Relaxed point defects in SbNa3Sr2O6 (Fddd)

Each is one defect in a periodic cell, named by the atoms that it adds and removes. Nearby atoms may have rearranged, and its site needn't be the most stable one. Unless it was free, the lattice is the bulk crystal's, which may come from another functional.

One interstitial Sb atom (Na18O36Sb7Sr12, charge +3), loosely relaxed in r2SCAN:
73
Lattice="0 9.8023 0 10.1716 4.9012 0 0 4.9012 -10.3833" pbc="T T T"
Sr 9.317 18.412 -9.743
Sr 2.541 8.599 -9.562
Na 2.6 13.461 -9.562
Na 5.874 8.689 -9.453
Sr 5.889 13.525 -9.512
Na 9.269 13.5 -9.522
O 2.249 6 -9.322
O 5.65 11.027 -9.262
O 2.745 11.076 -9.267
O 9.564 11.057 -9.324
O 9.045 15.984 -9.224
O 6.207 16.157 -9.212
Sb 0.837 6.198 -7.952
Na 4.216 6.212 -7.853
O 0.79 8.166 -7.883
Na 0.873 11.041 -7.878
Na 7.515 11.109 -7.921
O 4.218 9.011 -7.825
Sb 4.201 11.037 -7.829
O 4.197 13.058 -7.84
O 7.623 13.943 -7.817
Sb 7.618 15.919 -7.836
O 0.628 4.014 -7.743
O 7.822 8.428 -7.713
O 2.172 6.153 -6.483
O 6.181 6.168 -6.453
O 9.452 10.877 -6.522
Sb 9.295 8.759 -6.416
O 2.752 10.99 -6.361
O 5.663 11.083 -6.404
O 9.049 16.124 -6.378
Na 2.525 8.576 -6.254
Na 5.906 13.417 -6.23
Sr 9.319 13.497 -6.157
Sr 5.87 8.616 -6.074
Sr 2.61 13.509 -6.114
Na 1.218 10.762 -4.44
Sr 7.333 5.905 -4.319
Sr 0.882 6.142 -4.326
Sr 4.3 11.073 -4.321
Na 4.197 6.194 -4.161
O 0.624 8.569 -4.155
Na 7.608 11.014 -4.247
O 7.887 13.334 -4.153
O 1.176 3.693 -4.07
O 4.052 13.59 -4.08
O 7.42 8.545 -3.993
O 4.505 8.551 -4.042
Na 9.491 7.526 -3.905
O 9.326 15.471 -2.819
O 2.565 11.502 -2.676
Sb 9.337 13.464 -2.721
Sb 2.592 3.717 -2.633
O 2.552 5.738 -2.63
O 5.924 6.586 -2.563
Na 2.583 8.533 -2.633
Sb 5.939 8.593 -2.583
O 5.952 10.607 -2.632
O 9.335 11.446 -2.609
Na 5.899 13.409 -2.595
Na 9.307 9.2 -2.256
O 0.618 8.569 -1.287
O 7.876 13.583 -1.3
O 4.014 3.636 -1.188
O 1.1 3.752 -1.215
O 4.476 8.654 -1.161
Sr 0.827 1.262 -1.068
Na 7.644 6.19 -1.055
O 7.397 8.611 -1.125
Na 0.957 6.213 -0.982
Na 4.174 11.017 -1.048
Sr 4.244 6.14 -0.913
Sr 7.524 11.15 -0.922

One interstitial Sb atom (Na18O36Sb7Sr12, charge +4, atomic moments summing to 0.8 μB), loosely relaxed in r2SCAN:
73
Lattice="0 9.8023 0 10.1716 4.9012 0 0 4.9012 -10.3833" pbc="T T T"
Na 2.647 13.425 -9.67
Sr 9.447 18.269 -9.647
Sr 2.588 8.558 -9.518
Na 5.932 8.667 -9.503
Sr 5.838 13.546 -9.511
Na 9.348 13.556 -9.476
O 2.719 11.074 -9.254
O 5.604 11.053 -9.263
O 9.017 15.872 -9.296
O 6.137 16.012 -9.269
O 2.192 5.909 -9.168
O 9.509 10.947 -9.028
Na 7.365 11.601 -8.007
O 7.605 8.164 -7.909
Na 0.837 10.854 -7.886
O 7.593 13.847 -7.863
Sb 7.582 15.839 -7.874
Na 4.218 6.058 -7.827
Sb 0.862 6.264 -7.77
O 0.819 8.214 -7.845
O 4.173 9.046 -7.803
Sb 4.172 11.059 -7.813
O 4.189 13.082 -7.823
O 0.318 4.081 -7.271
Sb 8.643 9.472 -6.726
O 9.003 15.923 -6.494
O 6.169 6.089 -6.427
O 2.225 6.205 -6.356
O 5.668 11.067 -6.395
O 2.724 11.043 -6.345
Na 2.452 8.65 -6.151
O 9.534 11.198 -6.244
Sr 5.717 8.512 -6.138
Na 5.915 13.501 -6.112
Sr 2.63 13.551 -6.083
Sr 9.319 13.597 -6.062
Na 0.008 2.63 -5.44
O 8.262 8.777 -4.975
Sr 7.606 6.19 -4.35
Sr 4.254 11.087 -4.33
Sr 0.852 6.082 -4.2
Na 4.214 6.091 -4.203
Na 7.627 11.156 -4.231
O 0.623 8.583 -4.07
O 7.86 13.522 -4.058
O 1.222 3.569 -3.98
O 4.481 8.529 -4.029
Na 1.137 10.773 -3.977
O 4.054 13.533 -4.035
O 5.908 6.625 -2.663
O 5.981 10.488 -2.722
O 9.364 15.547 -2.691
Sb 2.622 3.66 -2.56
O 2.573 5.681 -2.581
Na 2.486 8.485 -2.598
Na 9.414 8.61 -2.613
O 9.304 11.497 -2.604
Sb 9.329 13.512 -2.64
Na 5.963 13.577 -2.619
Sb 5.69 8.573 -2.456
O 2.648 11.445 -2.489
O 7.304 8.533 -1.285
O 0.642 8.577 -1.221
O 7.914 13.575 -1.172
O 4.082 3.638 -1.134
O 1.125 3.714 -1.143
Na 7.61 6.123 -1.064
O 4.306 8.647 -1.088
Na 0.873 6.087 -0.973
Na 4.278 11.105 -0.953
Sr 7.594 11.071 -0.968
Sr 0.825 1.256 -0.91
Sr 4.222 6.075 -0.883

One interstitial Sb atom (Na18O36Sb7Sr12, charge +2, atomic moments summing to 0.8 μB), loosely relaxed in r2SCAN:
73
Lattice="0 9.8023 0 10.1716 4.9012 0 0 4.9012 -10.3833" pbc="T T T"
Sr 9.295 18.394 -9.683
Sr 2.556 8.591 -9.564
Na 2.571 13.456 -9.551
Sr 5.877 13.493 -9.541
Na 9.285 13.504 -9.509
Na 5.89 8.672 -9.45
O 2.256 6.01 -9.312
O 5.636 11.014 -9.271
O 2.736 11.069 -9.28
O 9.594 11.084 -9.328
O 9.083 15.905 -9.326
O 6.066 16.048 -9.317
Na 4.191 6.148 -7.86
Sb 0.845 6.222 -7.934
O 0.819 8.195 -7.874
Na 0.842 11.03 -7.872
Na 7.525 11.148 -7.904
O 4.176 13.049 -7.86
Sb 7.542 15.865 -7.869
O 4.213 9.007 -7.833
Sb 4.193 11.03 -7.835
O 7.61 13.88 -7.825
O 0.648 4.057 -7.729
O 7.845 8.842 -7.678
O 2.201 6.163 -6.473
O 9.52 10.979 -6.483
O 6.014 6.037 -6.377
Sb 9.29 8.838 -6.398
O 2.74 10.985 -6.373
O 5.634 11.076 -6.401
O 9.163 16.173 -6.255
Na 2.545 8.576 -6.237
Na 5.874 13.41 -6.234
Sr 5.886 8.566 -6.127
Sr 2.604 13.503 -6.113
Sr 9.342 13.555 -6.147
Na 1.169 10.794 -4.471
Sr 7.357 5.916 -4.359
Sr 0.894 6.149 -4.316
Sr 4.284 11.042 -4.33
Na 7.612 11.017 -4.26
Na 4.221 6.161 -4.232
O 1.189 3.687 -4.055
O 4.5 8.539 -4.075
O 0.633 8.578 -4.124
O 7.901 13.343 -4.132
O 4.057 13.557 -4.077
O 7.407 8.545 -4.025
Na 9.482 7.543 -3.909
O 9.324 15.476 -2.785
O 5.954 10.598 -2.658
O 2.573 11.484 -2.665
Sb 9.342 13.467 -2.694
Sb 2.606 3.701 -2.631
O 2.564 5.724 -2.63
O 5.931 6.573 -2.586
Na 2.584 8.54 -2.636
Sb 5.936 8.583 -2.617
O 9.34 11.446 -2.608
Na 5.92 13.41 -2.614
Na 9.333 9.205 -2.217
O 0.617 8.568 -1.254
O 7.876 13.576 -1.273
O 4.034 3.634 -1.19
O 1.119 3.741 -1.211
O 4.472 8.638 -1.197
O 7.39 8.595 -1.159
Sr 0.839 1.252 -1.053
Na 7.649 6.181 -1.067
Na 4.218 11.019 -1.014
Sr 4.249 6.135 -0.932
Na 0.939 6.207 -0.928
Sr 7.517 11.135 -0.925

O in place of one Na atom (Na17O37Sb6Sr12, charge +1), loosely relaxed in r2SCAN:
72
Lattice="0 9.8023 0 10.1716 4.9012 0 0 4.9012 -10.3833" pbc="T T T"
Sr 2.479 8.638 -9.468
Sr 5.939 13.453 -9.464
Sr 9.356 18.259 -9.491
Na 5.933 8.557 -9.373
Na 2.593 13.402 -9.389
Na 9.304 13.46 -9.439
O 2.306 6.067 -9.24
O 5.688 10.951 -9.232
O 9.574 10.988 -9.243
O 9.06 15.85 -9.164
O 6.172 15.974 -9.244
O 2.837 11.056 -9.098
Sb 0.857 6.088 -7.798
Na 4.237 6.162 -7.806
O 0.831 8.103 -7.806
O 7.647 8.146 -7.802
O 4.245 8.969 -7.764
Na 7.648 10.916 -7.828
Na 0.851 11.017 -7.794
O 0.869 13.866 -7.809
O 7.6 13.904 -7.796
Sb 7.611 15.915 -7.785
Sb 4.28 10.997 -7.737
O 4.287 13.021 -7.72
O 9.584 10.932 -6.36
O 2.304 6.142 -6.339
O 6.158 6.089 -6.332
O 2.84 10.959 -6.253
O 5.768 11.044 -6.33
O 9.069 15.958 -6.327
Na 2.54 8.564 -6.171
Na 9.316 8.558 -6.193
Sr 9.278 13.43 -6.176
Na 6.011 13.478 -6.161
Sr 5.957 8.567 -6.095
Sr 2.548 13.452 -6.113
Na 4.348 6.193 -4.405
Sr 0.839 6.103 -4.289
Sr 7.648 6.172 -4.288
Na 0.83 10.927 -4.338
Sr 4.362 11.048 -4.295
Na 7.561 10.977 -4.332
O 0.489 8.601 -4.126
O 7.695 13.477 -4.141
O 1.093 3.606 -3.979
O 4.52 8.558 -4.042
O 7.391 8.61 -4.01
O 3.85 3.858 -3.928
O 9.173 11.461 -2.811
Sb 9.161 13.417 -2.786
Na 2.642 8.773 -2.703
Sb 2.477 3.389 -2.566
O 5.877 6.521 -2.588
Sb 5.943 8.557 -2.566
Na 9.317 8.635 -2.57
O 2.563 11.247 -2.627
Na 5.881 13.606 -2.555
O 9.342 15.388 -2.586
O 5.961 10.574 -2.543
O 2.129 6.577 -2.261
O 0.778 8.398 -1.288
O 1.081 3.521 -1.195
O 3.886 3.656 -1.191
O 7.936 13.463 -1.194
O 1.367 7.038 -1.076
O 7.411 8.469 -1.142
O 4.501 8.623 -1.132
Sr 0.827 1.121 -0.859
Na 7.594 6.092 -0.929
Sr 4.111 6.186 -0.859
Sr 7.754 10.947 -0.903
Na 4.326 10.97 -0.855

O in place of one Na atom (Na17O37Sb6Sr12, charge -1), loosely relaxed in r2SCAN:
72
Lattice="0 9.8023 0 10.1716 4.9012 0 0 4.9012 -10.3833" pbc="T T T"
Sr 9.492 18.223 -9.567
Sr 2.499 8.63 -9.525
Na 5.93 8.568 -9.466
Sr 5.932 13.429 -9.46
Na 9.284 13.481 -9.427
Na 2.591 13.448 -9.332
O 2.283 6.09 -9.239
O 5.675 10.939 -9.241
O 9.553 11 -9.233
O 9.03 15.826 -9.159
O 6.155 15.962 -9.237
O 2.825 11.024 -9.094
O 0.86 4.081 -7.765
Sb 0.837 6.094 -7.797
Na 4.217 6.217 -7.808
O 0.816 8.122 -7.825
O 7.649 8.149 -7.814
O 4.245 8.937 -7.765
Na 7.65 10.81 -7.835
Na 0.854 11.007 -7.821
O 7.574 13.905 -7.764
Sb 7.594 15.921 -7.782
Sb 4.275 10.974 -7.75
O 4.29 12.996 -7.729
O 2.28 6.161 -6.357
O 9.561 10.956 -6.355
O 6.139 6.092 -6.337
O 2.825 10.931 -6.286
O 5.747 11.005 -6.326
O 9.048 15.96 -6.325
Na 2.509 8.546 -6.175
Na 9.356 8.548 -6.179
Sr 9.282 13.441 -6.156
Sr 5.942 8.547 -6.082
Na 5.945 13.445 -6.084
Sr 2.576 13.456 -6.087
Na 4.315 6.078 -4.282
Sr 7.611 6.164 -4.286
Na 0.863 10.987 -4.251
Sr 4.266 10.959 -4.261
Na 7.548 11.002 -4.308
Sr 0.846 6.096 -4.247
O 1.096 3.562 -4.082
O 0.523 8.602 -4.11
O 4.061 13.398 -4.075
O 7.738 13.476 -4.133
O 4.505 8.483 -4.007
O 7.388 8.608 -4.009
O 2.666 5.601 -2.826
O 9.191 11.488 -2.761
Sb 9.186 13.456 -2.739
Sb 2.576 3.632 -2.645
Sb 5.947 8.546 -2.551
Na 2.531 8.577 -2.563
Na 9.369 8.662 -2.599
O 5.968 10.561 -2.555
O 2.561 11.402 -2.599
Na 5.879 13.53 -2.557
O 9.294 15.448 -2.622
O 5.904 6.531 -2.532
O 0.592 8.757 -1.34
O 3.99 3.644 -1.165
O 1.13 3.669 -1.24
O 7.881 13.469 -1.192
O 7.433 8.489 -1.128
O 4.508 8.64 -1.127
Sr 0.802 1.315 -0.899
Na 7.546 6.057 -0.916
Sr 3.922 6.236 -0.91
Na 4.262 11.022 -0.926
Sr 7.733 10.967 -0.896
O 1.289 7.659 -0.575

O in place of one Na atom (Na17O37Sb6Sr12, charge -3), loosely relaxed in r2SCAN:
72
Lattice="0 9.8023 0 10.1716 4.9012 0 0 4.9012 -10.3833" pbc="T T T"
Na 5.992 8.591 -9.691
Sr 5.955 13.51 -9.558
Sr 2.545 8.694 -9.413
O 5.957 11.059 -9.425
O 5.966 15.96 -9.352
Sr 9.35 18.272 -9.414
O 2.312 6.086 -9.252
O 3.053 11.127 -9.315
Na 2.566 13.426 -9.338
Na 9.328 13.583 -9.339
O 8.839 15.869 -9.316
O 9.579 11.044 -9.248
O 4.496 9.02 -8.112
O 7.44 8.192 -7.99
O 0.832 8.1 -7.851
Sb 4.573 11.025 -7.931
Sb 7.38 15.975 -7.873
O 0.856 4.144 -7.811
Na 4.091 5.957 -7.788
Sb 0.861 6.127 -7.768
Na 7.815 11.153 -7.836
O 4.333 13.036 -7.828
O 7.564 13.961 -7.805
O 6.084 11.095 -6.475
O 5.881 6.092 -6.415
O 3.494 10.764 -6.393
O 8.56 16.195 -6.379
O 2.293 6.212 -6.344
O 9.581 10.969 -6.346
Na 9.284 8.486 -6.199
Sr 5.853 8.603 -6.176
Na 2.337 8.943 -6.166
Sr 2.171 12.752 -6.186
Na 5.934 13.476 -6.215
Sr 9.595 14.011 -6.152
O 0.969 10.8 -5.852
Na 4.119 6.055 -4.575
Na 7.692 11.114 -4.565
Sr 0.846 6.116 -4.365
Sr 7.589 6.117 -4.282
Sr 4.243 11.041 -4.239
O 4.464 8.536 -4.052
O 7.369 8.625 -4.092
O 3.928 13.49 -4.058
O 7.889 13.452 -4.031
O 1.05 3.659 -3.932
O 0.595 8.535 -3.896
Na 0.811 11.015 -3.811
Sb 5.929 8.582 -2.664
Na 5.919 13.481 -2.667
Sb 2.538 3.703 -2.584
O 2.532 5.732 -2.601
O 5.93 6.566 -2.647
Na 2.542 8.472 -2.597
Na 9.296 8.715 -2.608
O 5.931 10.6 -2.644
O 9.304 11.402 -2.584
Sb 9.295 13.436 -2.562
O 9.246 5.656 -2.485
O 2.58 11.483 -2.482
O 4.022 3.674 -1.173
O 7.384 8.536 -1.23
O 4.489 8.635 -1.209
O 1.107 3.754 -1.105
O 0.571 8.502 -1.094
O 7.819 13.476 -1.139
Na 0.837 6.133 -0.982
Sr 4.28 6.134 -0.989
Sr 7.566 11.027 -0.969
Na 7.613 6.118 -0.867
Sr 0.832 1.23 -0.825
Na 4.223 11.051 -0.843

O in place of one Na atom (Na17O37Sb6Sr12, charge +2, atomic moments summing to 0.9 μB), loosely relaxed in r2SCAN:
72
Lattice="0 9.8023 0 10.1716 4.9012 0 0 4.9012 -10.3833" pbc="T T T"
Sr 2.469 8.647 -9.476
Sr 5.943 13.467 -9.473
Na 5.932 8.539 -9.366
Na 9.311 13.463 -9.438
Sr 9.32 18.293 -9.449
Na 2.637 13.46 -9.349
O 6.185 15.972 -9.251
O 2.31 6.079 -9.246
O 5.701 10.956 -9.246
O 9.571 11.006 -9.229
O 9.065 15.862 -9.172
O 2.828 11.091 -9.144
Sb 0.869 6.093 -7.795
Na 4.245 6.158 -7.824
O 0.841 8.102 -7.8
O 7.643 8.139 -7.785
O 4.242 8.995 -7.798
Sb 4.278 11.013 -7.76
Na 7.652 10.958 -7.822
Na 0.848 11.054 -7.817
O 0.876 13.877 -7.807
O 7.615 13.902 -7.8
Sb 7.617 15.913 -7.784
O 4.303 13.03 -7.72
O 5.755 11.047 -6.35
O 2.323 6.145 -6.338
O 6.162 6.085 -6.341
O 9.611 10.945 -6.328
O 2.831 10.963 -6.292
O 9.085 15.958 -6.328
Na 2.555 8.565 -6.201
Na 9.328 8.563 -6.175
Na 6.022 13.476 -6.169
Sr 9.303 13.45 -6.19
Sr 5.944 8.57 -6.11
Sr 2.551 13.446 -6.113
Na 4.406 6.16 -4.488
Sr 0.864 6.101 -4.306
Sr 7.637 6.205 -4.319
Na 0.812 10.938 -4.343
Sr 4.352 11.034 -4.319
Na 7.57 10.964 -4.341
O 7.648 13.465 -4.183
O 4.493 8.541 -4.055
O 1.083 3.604 -3.981
O 0.484 8.585 -4.045
O 7.374 8.619 -4.024
O 3.837 3.868 -3.922
O 9.202 11.481 -2.79
Sb 9.067 13.429 -2.83
Na 2.639 8.817 -2.706
Sb 2.472 3.359 -2.575
O 5.877 6.504 -2.616
Sb 5.925 8.55 -2.589
Na 9.299 8.64 -2.584
O 5.94 10.575 -2.551
O 2.54 11.22 -2.632
Na 5.86 13.569 -2.577
O 9.318 15.377 -2.59
O 2.067 6.614 -2.073
O 1.072 3.525 -1.209
O 3.879 3.627 -1.196
O 7.387 8.47 -1.165
O 4.481 8.589 -1.152
O 7.935 13.464 -1.199
O 0.957 8.295 -1.054
O 1.291 6.952 -1.033
Na 7.594 6.109 -0.931
Sr 7.739 10.94 -0.895
Na 4.325 10.976 -0.856
Sr 0.805 1.119 -0.841
Sr 4.232 6.125 -0.844

O in place of one Na atom (Na17O37Sb6Sr12, charge -2, atomic moments summing to 0.9 μB), loosely relaxed in r2SCAN:
72
Lattice="0 9.8023 0 10.1716 4.9012 0 0 4.9012 -10.3833" pbc="T T T"
Na 5.946 8.575 -9.531
Sr 2.525 8.679 -9.455
Sr 5.941 13.491 -9.521
Sr 9.342 18.281 -9.456
Na 2.545 13.413 -9.391
Na 9.33 13.552 -9.392
O 2.312 6.091 -9.279
O 5.869 11.019 -9.318
O 3.007 11.113 -9.282
O 9.557 11.054 -9.277
O 8.873 15.857 -9.281
O 6.022 15.957 -9.293
O 0.832 4.15 -7.851
O 0.851 8.093 -7.857
O 7.51 8.165 -7.904
O 4.365 9.014 -7.94
Sb 4.445 11.029 -7.85
Na 4.128 5.983 -7.788
Sb 0.85 6.124 -7.812
Na 7.752 11.148 -7.8
O 4.295 13.052 -7.789
O 7.585 13.925 -7.781
Sb 7.456 15.947 -7.828
O 2.285 6.117 -6.369
O 5.968 6.084 -6.39
O 9.579 11.015 -6.366
O 5.934 11.079 -6.409
Na 9.302 8.472 -6.256
Na 2.43 8.831 -6.261
O 3.258 10.872 -6.311
O 8.687 16.106 -6.312
O 0.928 10.929 -6.219
Sr 2.304 13.074 -6.187
Na 5.941 13.477 -6.178
Sr 9.532 13.835 -6.179
Sr 5.898 8.58 -6.129
Sr 0.847 6.129 -4.364
Na 4.155 6.079 -4.447
Na 7.691 11.075 -4.435
Sr 7.547 6.1 -4.272
Sr 4.324 11.07 -4.255
O 7.372 8.621 -4.053
O 7.896 13.441 -4.061
O 3.952 13.519 -4.064
O 1.064 3.658 -3.987
O 4.481 8.546 -4.036
O 0.613 8.588 -3.98
Na 0.825 11.035 -4.032
Sb 2.537 3.699 -2.604
O 2.543 5.723 -2.614
O 5.92 6.564 -2.608
Na 2.549 8.538 -2.616
Sb 5.931 8.581 -2.622
Na 9.307 8.645 -2.615
O 5.949 10.596 -2.6
O 9.312 11.43 -2.61
O 2.567 11.475 -2.572
Na 5.929 13.488 -2.619
Sb 9.314 13.456 -2.603
O 9.285 15.48 -2.569
O 4.005 3.653 -1.176
O 7.387 8.528 -1.188
O 4.483 8.63 -1.179
O 7.85 13.499 -1.169
O 1.096 3.743 -1.145
O 0.587 8.513 -1.144
Na 0.846 6.131 -1.01
Sr 4.267 6.127 -0.952
Sr 0.84 1.228 -0.878
Na 7.639 6.118 -0.871
Na 4.21 11.039 -0.867
Sr 7.593 11.031 -0.942

O in place of one Sr atom (Na18O37Sb6Sr11, charge +2), loosely relaxed in r2SCAN:
72
Lattice="0 9.8023 0 10.1716 4.9012 0 0 4.9012 -10.3833" pbc="T T T"
O 2.457 6.098 -9.474
Sr 2.543 8.674 -9.452
Na 2.64 13.441 -9.516
Sr 9.369 18.36 -9.531
Sr 5.968 13.454 -9.409
Na 9.345 13.475 -9.408
Na 5.929 8.574 -9.348
O 9.67 11.042 -9.167
O 2.824 11.106 -9.188
O 9.105 15.878 -9.206
O 6.213 15.953 -9.199
O 5.704 10.985 -9.139
Sb 1.144 6.099 -8.017
O 0.908 4.148 -7.821
Na 4.369 6.091 -7.789
O 0.876 8.047 -7.785
O 7.664 8.136 -7.787
Na 7.57 10.944 -7.815
Na 0.886 11.066 -7.794
Sb 7.689 15.902 -7.758
O 4.208 9.033 -7.727
Sb 4.224 11.057 -7.706
O 4.237 13.084 -7.714
O 7.691 13.878 -7.75
O 2.445 6.149 -6.56
O 6.229 6.084 -6.356
Na 9.31 8.444 -6.269
O 2.741 11.039 -6.301
O 5.677 11.08 -6.267
O 9.141 15.913 -6.314
Sr 5.926 8.585 -6.069
Na 5.986 13.476 -6.087
Na 2.533 8.468 -6.049
Sr 9.372 13.352 -6.047
Sr 2.549 13.569 -6.005
O 9.454 10.718 -5.791
O 0.145 5.631 -4.705
O 0.449 4.291 -4.524
Na 0.742 10.938 -4.525
Sr 7.589 6.132 -4.278
Na 4.158 6.191 -4.226
Sr 4.17 11.031 -4.242
Na 7.589 11.019 -4.168
O 7.864 13.425 -4.055
O 4.019 3.836 -3.983
O 4.447 8.547 -3.999
O 7.314 8.648 -3.988
O 0.582 8.7 -4.048
O 2.186 11.855 -3.04
Na 2.412 8.115 -2.748
O 5.923 6.587 -2.565
Na 9.277 8.896 -2.61
O 9.266 11.464 -2.575
Na 5.98 13.435 -2.591
Sb 9.331 13.472 -2.647
O 9.304 15.485 -2.635
Sb 2.7 3.846 -2.473
O 2.611 5.773 -2.539
Sb 5.884 8.599 -2.548
O 5.861 10.62 -2.515
O 1.139 3.804 -1.198
O 0.6 8.548 -1.21
O 7.9 13.519 -1.188
Sr 0.902 1.257 -1.097
O 4.06 3.566 -1.085
Na 0.84 6.162 -1.148
O 4.458 8.62 -1.089
O 7.377 8.556 -1.126
Na 7.653 6.167 -1.019
Sr 4.33 6.151 -0.814
Sr 7.594 11.042 -0.848
Na 4.307 10.985 -0.73

O in place of one Sr atom (Na18O37Sb6Sr11, charge -2), loosely relaxed in r2SCAN:
72
Lattice="0 9.8023 0 10.1716 4.9012 0 0 4.9012 -10.3833" pbc="T T T"
Sr 2.581 8.624 -9.523
Na 2.553 13.447 -9.514
Sr 9.335 18.39 -9.457
O 2.427 6.111 -9.4
Na 5.973 8.578 -9.385
O 9.687 11.098 -9.36
Sr 5.901 13.514 -9.418
Na 9.348 13.484 -9.42
O 5.677 11.013 -9.177
O 2.801 11.084 -9.195
O 9.086 15.864 -9.166
O 6.199 15.964 -9.131
Sb 1.01 6.141 -7.966
O 0.952 13.937 -7.887
Na 4.305 6.145 -7.786
O 0.882 8.153 -7.839
Na 7.482 11.168 -7.83
O 7.673 8.106 -7.715
O 4.248 9.027 -7.747
Na 0.849 10.948 -7.742
Sb 4.209 11.053 -7.731
O 4.224 13.067 -7.724
O 7.652 13.855 -7.711
Sb 7.681 15.883 -7.702
O 9.406 10.908 -6.854
O 2.382 6.211 -6.542
O 6.206 6.083 -6.287
O 2.763 11.003 -6.311
O 5.672 11.085 -6.309
O 9.129 15.904 -6.283
Na 2.522 8.499 -6.104
Na 9.39 8.646 -6.105
Sr 5.976 8.601 -6.046
Na 5.931 13.495 -6.015
Sr 2.494 13.622 -6.013
Sr 9.404 13.223 -5.94
O 9.399 10.8 -5.355
Na 0.85 11.017 -4.253
Na 4.187 6.134 -4.215
Sr 7.686 6.149 -4.235
Sr 4.207 11.017 -4.25
Na 7.604 11.071 -4.089
O 4.08 13.544 -4.05
O 1.187 3.48 -4.032
O 4.477 8.517 -4.014
O 7.354 8.634 -3.966
O 0.577 8.75 -3.967
O 7.828 13.454 -3.974
Na 9.566 9.244 -3.01
Na 2.413 8.152 -2.744
Sb 2.581 3.723 -2.621
O 2.626 5.708 -2.577
O 5.939 6.554 -2.567
Na 5.949 13.514 -2.554
Sb 9.328 13.453 -2.554
Sb 5.918 8.571 -2.544
O 5.893 10.588 -2.527
O 2.639 11.511 -2.549
O 9.255 11.484 -2.471
O 9.273 15.461 -2.527
O 1.136 3.78 -1.167
Na 0.872 6.14 -1.158
O 4.057 3.651 -1.137
O 0.622 8.519 -1.101
O 7.319 8.547 -1.066
O 4.454 8.59 -1.109
O 7.842 13.535 -1.067
Sr 0.867 1.257 -1.04
Na 7.691 6.187 -0.957
Sr 4.282 6.112 -0.87
Na 4.169 11.004 -0.922
Sr 7.598 11.032 -0.825

O in place of one Sr atom (Na18O37Sb6Sr11, charge -4), relaxed in r2SCAN:
72
Lattice="0 9.8023 0 10.1716 4.9012 0 0 4.9012 -10.3833" pbc="T T T"
Sr 2.626 8.551 -9.565
Na 5.891 8.743 -9.527
Sr 5.856 13.53 -9.515
Sr 9.258 18.483 -9.465
O 9.51 11.216 -9.389
Na 2.373 13.545 -9.383
O 2.709 11.135 -9.315
O 8.996 15.925 -9.267
O 6.089 16.016 -9.309
O 2.253 6.143 -9.241
O 5.596 11.12 -9.25
Na 9.248 13.547 -9.213
O 0.754 4.275 -7.868
O 7.455 8.18 -7.902
O 0.888 8.299 -7.948
Sb 0.758 6.298 -7.849
O 4.179 9.129 -7.832
Na 0.676 10.724 -7.791
Sb 4.119 11.143 -7.816
O 4.096 13.163 -7.807
O 7.467 13.981 -7.83
Sb 7.541 15.963 -7.819
Na 4.11 5.947 -7.746
Na 7.599 11.556 -7.698
O 9.46 11.227 -6.553
O 6.048 6.154 -6.389
O 2.257 6.297 -6.405
O 2.661 11.035 -6.444
O 5.56 11.169 -6.367
O 8.963 16.143 -6.439
Na 9.104 8.775 -6.332
Na 2.358 8.666 -6.217
Sr 5.835 8.664 -6.15
Na 5.863 13.516 -6.057
Sr 2.157 13.543 -5.923
O 0.142 4.254 -4.677
Na 0.472 10.944 -4.704
Sr 0.724 6.407 -4.461
Sr 7.611 6.078 -4.412
Na 4.215 6.152 -4.308
Sr 4.053 11.095 -4.26
Na 7.792 11.089 -4.32
O 4.404 8.585 -4.052
O 7.267 8.595 -4.129
O 4.296 13.574 -3.998
O 0.706 8.839 -3.862
O 1.917 12.339 -3.903
O 7.882 13.493 -3.933
O 2.576 5.581 -2.768
Na 9.417 8.495 -2.847
Sb 5.927 8.628 -2.667
O 5.999 10.633 -2.685
O 9.255 5.832 -2.595
O 5.92 6.606 -2.632
Na 6.05 13.594 -2.558
Sb 9.348 13.606 -2.584
Sb 2.821 3.573 -2.533
Na 2.575 8.922 -2.516
O 9.38 11.598 -2.537
O 3.061 11.45 -1.928
O 1.242 3.773 -1.239
O 7.357 8.597 -1.194
O 4.508 8.69 -1.197
O 4.267 3.874 -1.073
Na 0.911 6.113 -1.116
O 0.609 8.636 -1.065
O 7.883 13.616 -1.105
Sr 0.895 1.33 -1.005
Na 7.671 6.248 -0.97
Sr 4.154 6.268 -0.988
Sr 7.688 11.066 -0.968
Na 4.638 11.043 -0.684
